Relaxed crystal structures

Ba3Ir2H12 (P-3m1), relaxed in r2SCAN+rVV10:
{"group": "P-3m1", "cell": {"a": 5.446, "c": 8.795}, "sites": [["Ba", "1a", 0, 0, 0], ["Ba", "2d", "1/3", "2/3", 0.3597], ["Ir", "2d", "1/3", "2/3", 0.761], ["H", "6i", 0.1852, 0.8148, 0.6535], ["H", "6i", 0.4741, 0.5259, 0.874]]}

BaPtH4 (P4/m), relaxed in r2SCAN+rVV10:
{"group": "P4/m", "cell": {"a": 4.653, "c": 3.818}, "sites": [["Pt", "1a", 0, 0, 0], ["Ba", "1d", 0.5, 0.5, 0.5], ["H", "4j", 0.3117, 0.158, 0]]}

BaPtH4 (I4/mcm), relaxed in r2SCAN+rVV10:
{"group": "I4/mcm", "cell": {"a": 6.016, "c": 9.216}, "sites": [["Ba", "4a", 0, 0, 0.25], ["Pt", "4d", 0, 0.5, 0], ["H", "16l", 0.1385, 0.6385, 0.1223]]}

BaPtH4 (Immm), relaxed in r2SCAN+rVV10:
{"group": "Immm", "cell": {"a": 4.535, "b": 4.988, "c": 7.357}, "sites": [["Pt", "2a", 0, 0, 0], ["Ba", "2c", 0.5, 0.5, 0], ["H", "8l", 0, 0.2367, 0.155]]}

BaPdH4 (Immm), relaxed in r2SCAN+rVV10:
{"group": "Immm", "cell": {"a": 4.476, "b": 5.099, "c": 7.362}, "sites": [["Pd", "2a", 0, 0, 0], ["Ba", "2c", 0.5, 0.5, 0], ["H", "8l", 0, 0.2317, 0.154]]}

BaPtH4 (C2/c), relaxed in r2SCAN+rVV10:
{"group": "C2/c", "cell": {"a": 8.762, "b": 4.957, "c": 8.045, "beta": 107.95}, "sites": [["Pt", "4c", 0.25, 0.25, 0], ["Ba", "4e", 0, 0.2117, 0.25], ["H", "8f", 0.2126, 0.9706, 0.0906], ["H", "8f", 0.0555, 0.2982, 0.9244]]}

BaPtH4 (P21/c), relaxed in r2SCAN+rVV10:
{"group": "P2_1/n", "cell": {"a": 5.102, "b": 5.016, "c": 6.554, "beta": 95.41}, "sites": [["Pt", "2a", 0, 0, 0], ["Ba", "2d", 0, 0, 0.5], ["H", "4e", 0.0458, 0.7147, 0.1215], ["H", "4e", 0.7174, 0.0136, 0.0999]]}
